Relaxed crystal structures

NaIrS2 (P-3m1), relaxed in r2SCAN+rVV10:
{"group": "P-3m1", "cell": {"a": 3.628, "c": 6.193}, "sites": [["Na", "1b", 0, 0, 0.5], ["Ir", "1a", 0, 0, 0], ["S", "2d", "1/3", "2/3", 0.1885]]}

CuAlS2 (P3m1), relaxed in r2SCAN+rVV10:
{"group": "P3m1", "cell": {"a": 3.491, "c": 6.159}, "sites": [["Al", "1a", 0, 0, 0], ["S", "1b", "1/3", "2/3", 0.2383], ["Cu", "1c", "2/3", "1/3", 0.4473], ["S", "1c", "2/3", "1/3", 0.8024]]}

NaRhS2 (R-3m), relaxed in r2SCAN+rVV10:
{"group": "R-3m", "cell": {"a": 3.596, "c": 18.563}, "sites": [["Na", "3b", 0, 0, 0.5], ["Rh", "3a", 0, 0, 0], ["S", "6c", 0, 0, 0.2689]]}
